Relaxed surfaces of Zn2Mg3Pd3 (R3m)

Miller indices refer to the conventional cell with roughly a = 8.9 Å, c = 5.4 Å. A slab's termination, or an adsorbate's site, needn't be the most stable one. Unless it was free, the lattice is the bulk crystal's, which may come from another functional.

A (10-10) slab (12 Mg, 12 Pd and 8 Zn atoms), relaxed in RPBE with the first 12 atoms held:
32
Lattice="5.6197 0 0 0 9.0346 0 0 0 24.7523" pbc="T T F"
Mg 0.078 2.391 10.996
Pd 2.9 2.39 10.996
Mg 0.078 6.644 10.996
Pd 2.9 6.645 10.996
Zn 0.544 0 12.376
Zn 3.521 0 12.376
Pd 1.027 4.517 12.528
Mg 3.825 4.517 12.529
Mg 1.951 2.126 13.604
Pd 4.774 2.128 13.604
Mg 1.951 6.908 13.604
Pd 4.774 6.907 13.604
Mg 0.024 4.517 7.137
Zn 0.329 0 7.533
Pd 2.822 4.517 7.582
Mg 3.776 2.038 8.231
Mg 3.776 6.996 8.231
Pd 0.984 2.304 8.462
Pd 0.984 6.73 8.462
Zn 4.334 4.517 9.691
Mg 1.959 0 9.859
Pd 4.731 0 9.923
Zn 1.652 4.517 9.9
Pd 2.948 0 15.014
Zn 5.408 4.517 14.993
Mg 0.038 0 15.121
Zn 2.406 4.517 15.332
Pd 1.076 2.33 16.111
Pd 1.076 6.705 16.111
Mg 3.884 2.283 16.289
Mg 3.884 6.751 16.289
Zn 1.729 0 17.267

A (10-10) slab (12 Mg, 12 Pd and 8 Zn atoms), relaxed in RPBE with the first 17 atoms held:
32
Lattice="5.6197 0 0 0 9.0346 0 0 0 24.7523" pbc="T T F"
Mg 0.024 4.517 5.887
Zn 0.329 0 6.283
Pd 2.822 4.517 6.332
Mg 3.776 2.038 6.981
Mg 3.776 6.996 6.981
Pd 0.984 2.304 7.212
Pd 0.984 6.73 7.212
Zn 4.334 4.517 8.441
Mg 1.959 0 8.609
Zn 1.652 4.517 8.65
Pd 4.731 0 8.673
Mg 0.078 2.391 9.746
Pd 2.9 2.39 9.746
Mg 0.078 6.644 9.746
Pd 2.9 6.645 9.746
Zn 0.544 0 11.126
Zn 3.521 0 11.126
Pd 0.947 4.517 11.297
Mg 3.757 4.517 11.305
Pd 4.763 2.148 12.375
Mg 1.955 2.208 12.356
Mg 1.955 6.827 12.356
Pd 4.763 6.886 12.375
Pd 2.897 0 13.724
Mg 0.004 0 13.849
Zn 5.37 4.517 13.769
Zn 2.364 4.517 14.211
Pd 1.038 2.315 14.863
Pd 1.038 6.72 14.863
Mg 3.85 2.253 15.048
Mg 3.85 6.781 15.048
Zn 1.698 0 16.001

A (10-10) slab (12 Mg, 12 Pd and 8 Zn atoms), relaxed in RPBE with the first 17 atoms held:
32
Lattice="5.6197 0 0 0 9.0346 0 0 0 24.7523" pbc="T T F"
Zn 1.729 0 6.236
Mg 3.884 2.283 7.213
Mg 3.884 6.751 7.213
Pd 1.076 2.33 7.392
Pd 1.076 6.705 7.392
Zn 2.406 4.517 8.17
Mg 0.038 0 8.382
Pd 2.948 0 8.488
Zn 5.408 4.517 8.51
Mg 1.951 2.126 9.898
Pd 4.774 2.128 9.898
Mg 1.951 6.908 9.898
Pd 4.774 6.907 9.898
Pd 1.027 4.517 10.975
Mg 3.825 4.517 10.973
Zn 0.544 0 11.126
Zn 3.521 0 11.126
Pd 2.939 2.348 12.531
Mg 0.076 2.375 12.481
Mg 0.076 6.66 12.481
Pd 2.939 6.687 12.531
Pd 4.742 0 13.588
Zn 1.68 4.517 13.574
Mg 1.961 0 13.651
Zn 4.368 4.517 13.806
Pd 0.989 2.306 15.022
Pd 0.989 6.728 15.022
Mg 3.787 2.039 15.276
Mg 3.787 6.995 15.276
Pd 2.832 4.517 15.9
Zn 0.338 0 15.969
Mg 0.044 4.517 16.363

A (10-10) slab with O added as an adsorbate (24 Mg, 1 O, 24 Pd and 16 Zn atoms), relaxed in RPBE with the first 34 atoms held:
65
Lattice="5.6197 9.0346 0 -5.6197 9.0346 0 0 0 24.7523" pbc="T T F"
Zn -3.891 9.035 6.236
Zn 1.729 9.035 6.236
Mg -1.735 6.751 7.213
Mg 3.884 6.751 7.213
Mg -1.735 11.318 7.213
Mg 3.884 11.318 7.213
Pd 1.076 2.33 7.392
Pd 1.076 6.705 7.392
Pd 1.076 11.365 7.392
Pd 1.076 15.739 7.392
Zn 2.406 4.517 8.17
Zn 2.406 13.552 8.17
Mg -5.581 9.035 8.382
Mg 0.038 9.035 8.382
Zn -0.212 4.517 8.51
Pd -2.672 9.035 8.488
Pd 2.948 9.035 8.488
Zn -0.212 13.552 8.51
Pd -0.846 2.128 9.898
Mg -3.668 6.908 9.898
Pd -0.846 6.907 9.898
Mg 1.951 6.908 9.898
Mg -3.668 11.161 9.898
Pd -0.846 11.162 9.898
Mg 1.951 11.161 9.898
Pd -0.846 15.942 9.898
Mg -1.795 4.517 10.973
Pd 1.027 4.517 10.975
Mg -1.795 13.552 10.973
Pd 1.027 13.552 10.975
Zn -5.075 9.035 11.126
Zn -2.099 9.035 11.126
Zn 0.544 9.035 11.126
Zn 3.521 9.035 11.126
Mg 0.047 2.383 12.477
Mg 0.059 6.646 12.457
Pd -2.715 6.679 12.522
Pd 2.916 6.666 12.538
Pd -2.715 11.39 12.522
Mg 0.059 11.423 12.457
Pd 2.916 11.404 12.538
Mg 0.047 15.686 12.477
Pd -0.758 9.035 13.468
Zn 1.647 4.507 13.571
Mg 1.959 9.035 13.612
Pd 4.727 9.035 13.596
Zn 1.647 13.562 13.571
Mg -3.646 9.035 13.793
Zn -1.287 4.602 13.851
Zn -1.287 13.468 13.851
Pd 0.764 2.39 15.038
Pd 0.899 6.711 15.01
Pd 0.899 11.358 15.01
Pd 0.764 15.68 15.038
Mg 3.663 6.93 15.282
Mg 3.663 11.139 15.282
Mg -1.925 7.156 15.413
O -2.484 9.035 15.442
Mg -1.925 10.913 15.413
Pd 2.739 4.424 15.905
Pd 2.739 13.645 15.905
Zn -5.487 9.035 15.988
Zn 0.578 9.035 16.037
Mg -0.066 4.584 16.424
Mg -0.066 13.486 16.424

A (10-10) slab with O added as an adsorbate (24 Mg, 1 O, 24 Pd and 16 Zn atoms), relaxed in RPBE with the first 34 atoms held:
65
Lattice="5.6197 9.0346 0 -5.6197 9.0346 0 0 0 24.7523" pbc="T T F"
Zn -3.891 9.035 6.236
Zn 1.729 9.035 6.236
Mg -1.735 6.751 7.213
Mg 3.884 6.751 7.213
Mg -1.735 11.318 7.213
Mg 3.884 11.318 7.213
Pd 1.076 2.33 7.392
Pd 1.076 6.705 7.392
Pd 1.076 11.365 7.392
Pd 1.076 15.739 7.392
Zn 2.406 4.517 8.17
Zn 2.406 13.552 8.17
Mg -5.581 9.035 8.382
Mg 0.038 9.035 8.382
Zn -0.212 4.517 8.51
Pd -2.672 9.035 8.488
Pd 2.948 9.035 8.488
Zn -0.212 13.552 8.51
Pd -0.846 2.128 9.898
Mg -3.668 6.908 9.898
Pd -0.846 6.907 9.898
Mg 1.951 6.908 9.898
Mg -3.668 11.161 9.898
Pd -0.846 11.162 9.898
Mg 1.951 11.161 9.898
Pd -0.846 15.942 9.898
Mg -1.795 4.517 10.973
Pd 1.027 4.517 10.975
Mg -1.795 13.552 10.973
Pd 1.027 13.552 10.975
Zn -5.075 9.035 11.126
Zn -2.099 9.035 11.126
Zn 0.544 9.035 11.126
Zn 3.521 9.035 11.126
Mg 0.019 2.373 12.464
Mg 0.03 6.644 12.46
Pd -2.731 6.673 12.546
Pd 2.891 6.681 12.546
Pd -2.731 11.396 12.546
Mg 0.03 11.425 12.46
Pd 2.891 11.388 12.546
Mg 0.019 15.696 12.464
Pd -0.805 9.035 13.5
Zn 1.637 4.534 13.567
Mg 1.937 9.035 13.632
Zn 1.637 13.536 13.567
Mg -3.672 9.035 13.664
Pd 4.715 9.035 13.697
Zn -1.295 4.581 13.891
Zn -1.295 13.488 13.891
Pd 0.671 2.497 15.017
Pd 0.817 6.721 15.024
Pd 0.817 11.348 15.024
Pd 0.671 15.573 15.017
Mg 3.615 6.975 15.329
Mg 3.615 11.094 15.329
Mg -2.092 7.218 15.429
Mg -2.092 10.851 15.429
O -2.981 9.035 15.632
Pd 2.691 4.448 15.92
Zn -5.128 9.035 15.949
Pd 2.691 13.622 15.92
Zn 0.441 9.035 16.009
Mg -0.138 4.635 16.479
Mg -0.138 13.434 16.479

A (10-10) slab with O added as an adsorbate (24 Mg, 1 O, 24 Pd and 16 Zn atoms), relaxed in RPBE with the first 34 atoms held:
65
Lattice="5.6197 9.0346 0 -5.6197 9.0346 0 0 0 24.7523" pbc="T T F"
Mg 0.024 4.517 5.887
Mg 0.024 13.552 5.887
Pd -2.797 4.517 6.332
Zn -5.291 9.035 6.283
Zn 0.329 9.035 6.283
Pd -2.797 13.552 6.332
Mg -1.843 6.996 6.981
Mg 3.776 6.996 6.981
Mg -1.843 11.073 6.981
Mg 3.776 11.073 6.981
Pd 0.984 2.304 7.212
Pd 0.984 6.73 7.212
Pd 0.984 11.339 7.212
Pd 0.984 15.765 7.212
Zn -1.286 4.517 8.441
Zn -1.286 13.552 8.441
Zn 1.652 4.517 8.65
Mg -3.661 9.035 8.609
Mg 1.959 9.035 8.609
Zn 1.652 13.552 8.65
Pd -0.889 9.035 8.673
Pd 4.731 9.035 8.673
Mg 0.078 2.391 9.746
Pd -2.719 6.645 9.746
Mg 0.078 6.644 9.746
Pd 2.9 6.645 9.746
Pd -2.719 11.424 9.746
Mg 0.078 11.426 9.746
Pd 2.9 11.424 9.746
Mg 0.078 15.678 9.746
Zn -5.075 9.035 11.126
Zn -2.099 9.035 11.126
Zn 0.544 9.035 11.126
Zn 3.521 9.035 11.126
Mg -1.827 4.517 11.297
Mg -1.834 13.552 11.283
Pd 0.963 13.552 11.267
Pd 0.991 4.517 11.372
Mg 1.964 6.859 12.319
Mg -3.656 11.211 12.319
Pd -0.863 2.104 12.37
Mg -3.636 6.835 12.368
Pd -0.863 6.931 12.37
Pd -0.825 11.182 12.367
Mg 1.984 11.234 12.368
Pd -0.825 15.922 12.367
Zn -0.058 13.552 13.728
Zn -0.367 4.517 13.784
Pd 2.96 8.939 13.767
Pd -2.66 9.13 13.767
Mg 0.032 9.095 13.866
Mg 0.032 18.009 13.866
Zn 2.171 4.517 14.025
Zn 2.502 13.552 14.35
Pd 1.019 2.263 14.819
Pd 1.019 6.771 14.819
Pd 1.174 11.316 14.881
Pd 1.174 15.788 14.881
Mg 3.908 6.52 15.065
Mg -1.718 6.85 15.077
Mg 3.902 11.22 15.077
Mg -1.712 11.549 15.065
O -1.708 13.552 15.104
Zn 1.763 8.982 16.022
Zn -3.857 9.087 16.022

A (11-20) slab (6 Mg, 6 Pd and 4 Zn atoms), relaxed in RPBE with the first 8 atoms held:
16
Lattice="5.5423 0 0 -1.8994 5.289 0 0 0 21.2282" pbc="T T F"
Mg 3.584 1.37 9.286
Pd 2.63 4.026 9.288
Pd 0.809 1.382 9.55
Mg -0.137 4.014 9.551
Pd 2.883 0.136 11.677
Zn -0.817 2.275 11.677
Mg 1.939 2.77 11.677
Zn -1.823 5.077 11.677
Zn 0.803 4.946 6.956
Mg -0.027 0.159 7.103
Zn 1.866 2.473 7.253
Pd -0.865 2.845 7.269
Pd 0.781 1.337 13.668
Pd 2.694 4.083 13.86
Mg -0.069 4 13.994
Mg 3.534 1.413 14.181

A (11-20) slab (6 Mg, 6 Pd and 4 Zn atoms), relaxed in RPBE with the first 8 atoms held:
16
Lattice="5.5423 0 0 -1.8994 5.289 0 0 0 21.2282" pbc="T T F"
Zn 0.803 4.946 5.706
Mg -0.027 0.159 5.853
Zn 1.866 2.473 6.003
Pd -0.865 2.845 6.019
Mg 3.584 1.37 8.036
Pd 2.63 4.026 8.038
Pd 0.809 1.382 8.3
Mg -0.137 4.014 8.301
Zn 3.695 5.118 10.33
Pd 2.839 0.147 10.426
Mg 1.858 2.765 10.396
Zn 4.627 2.367 10.538
Pd 0.743 1.316 12.404
Pd 2.72 4.081 12.531
Mg -0.051 4.002 12.774
Mg 3.494 1.401 12.951

A (11-20) slab (6 Mg, 6 Pd and 4 Zn atoms), relaxed in RPBE with the first 8 atoms held:
16
Lattice="5.5423 0 0 -1.8994 5.289 0 0 0 21.2282" pbc="T T F"
Mg 3.534 1.413 5.797
Mg -0.069 4 5.984
Pd 2.694 4.083 6.118
Pd 0.781 1.337 6.31
Pd 2.883 0.136 8.301
Zn -0.817 2.275 8.301
Mg 1.939 2.77 8.301
Zn -1.823 5.077 8.301
Pd 0.792 1.352 10.382
Mg -0.085 4.022 10.45
Pd 2.693 4.058 10.63
Mg 3.567 1.358 10.711
Zn 1.839 2.518 12.674
Pd -0.882 2.865 12.706
Mg -0.045 0.179 12.858
Zn 0.781 4.973 13.08

A (11-20) slab with O added as an adsorbate (12 Mg, 1 O, 12 Pd and 8 Zn atoms), relaxed in RPBE with the first 16 atoms held:
33
Lattice="3.6429 5.289 0 -7.4417 5.289 0 0 0 21.2282" pbc="T T F"
Mg -3.908 6.702 5.797
Mg 1.635 6.702 5.797
Mg -5.611 4 5.984
Mg -0.069 4 5.984
Pd -2.848 4.083 6.118
Pd 2.694 4.083 6.118
Pd 0.781 1.337 6.31
Pd -1.118 6.626 6.31
Zn -0.817 2.275 8.301
Mg -3.604 2.77 8.301
Zn -1.823 5.077 8.301
Pd -4.559 5.425 8.301
Pd 0.984 5.425 8.301
Zn -2.717 7.564 8.301
Mg -5.503 8.059 8.301
Zn -3.723 10.366 8.301
Pd 0.783 1.344 10.334
Pd -1.078 6.693 10.395
Mg -5.654 4.035 10.499
Mg -0.084 4.026 10.547
Pd 2.715 4.039 10.537
Pd -2.851 4.058 10.567
Mg -3.888 6.634 10.647
Mg 1.646 6.676 11.024
Zn 1.745 2.623 12.579
Zn -4.083 3.045 12.648
Mg -7.361 5.372 12.829
Mg -1.892 5.511 12.782
Pd -3.042 7.971 12.767
Pd -0.806 3.117 13.001
O 2.001 6.292 13.039
Zn -4.591 5.671 13.432
Zn 0.727 4.955 13.505

A (11-20) slab with O added as an adsorbate (12 Mg, 1 O, 12 Pd and 8 Zn atoms), relaxed in RPBE with the first 16 atoms held:
33
Lattice="3.6429 5.289 0 -7.4417 5.289 0 0 0 21.2282" pbc="T T F"
Mg -3.908 6.702 5.797
Mg 1.635 6.702 5.797
Mg -5.611 4 5.984
Mg -0.069 4 5.984
Pd -2.848 4.083 6.118
Pd 2.694 4.083 6.118
Pd 0.781 1.337 6.31
Pd -1.118 6.626 6.31
Zn -0.817 2.275 8.301
Mg -3.604 2.77 8.301
Zn -1.823 5.077 8.301
Pd -4.559 5.425 8.301
Pd 0.984 5.425 8.301
Zn -2.717 7.564 8.301
Mg -5.503 8.059 8.301
Zn -3.723 10.366 8.301
Pd 0.795 1.355 10.395
Mg -5.621 4.012 10.424
Pd -1.118 6.631 10.364
Mg -0.075 4.042 10.505
Pd 2.693 4.057 10.558
Mg -3.871 6.647 10.714
Mg 1.649 6.63 10.694
Pd -2.86 4.023 10.791
Pd -0.858 2.777 12.682
Zn -5.598 7.895 12.684
Pd -2.832 8.227 12.665
Mg -0.106 0.127 12.845
Zn -0.01 7.77 12.807
Zn -4.781 4.998 13.009
Mg -1.915 5.513 12.953
Zn 0.745 4.684 13.674
O -0.379 6.216 13.939

A (11-20) slab (12 Mg, 12 Pd and 8 Zn atoms), relaxed in RPBE with the first 16 atoms held:
32
Lattice="3.6429 5.289 0 -7.4417 5.289 0 0 0 21.2282" pbc="T T F"
Mg -3.908 6.702 5.797
Mg 1.635 6.702 5.797
Mg -5.611 4 5.984
Mg -0.069 4 5.984
Pd -2.848 4.083 6.118
Pd 2.694 4.083 6.118
Pd 0.781 1.337 6.31
Pd -1.118 6.626 6.31
Zn -0.817 2.275 8.301
Mg -3.604 2.77 8.301
Zn -1.823 5.077 8.301
Pd -4.559 5.425 8.301
Pd 0.984 5.425 8.301
Zn -2.717 7.564 8.301
Mg -5.503 8.059 8.301
Zn -3.723 10.366 8.301
Pd 0.784 1.354 10.382
Mg -0.1 4.025 10.449
Pd -1.119 6.646 10.389
Mg -5.642 4.027 10.456
Pd -2.866 4.067 10.647
Pd 2.673 4.066 10.657
Mg -3.885 6.655 10.713
Mg 1.657 6.654 10.71
Pd -0.892 2.868 12.705
Zn -5.616 7.794 12.697
Zn -0.076 7.812 12.69
Pd -2.792 8.157 12.711
Mg -0.042 0.19 12.877
Mg -1.941 5.472 12.874
Zn -4.766 4.982 13.083
Zn 0.788 4.973 13.058
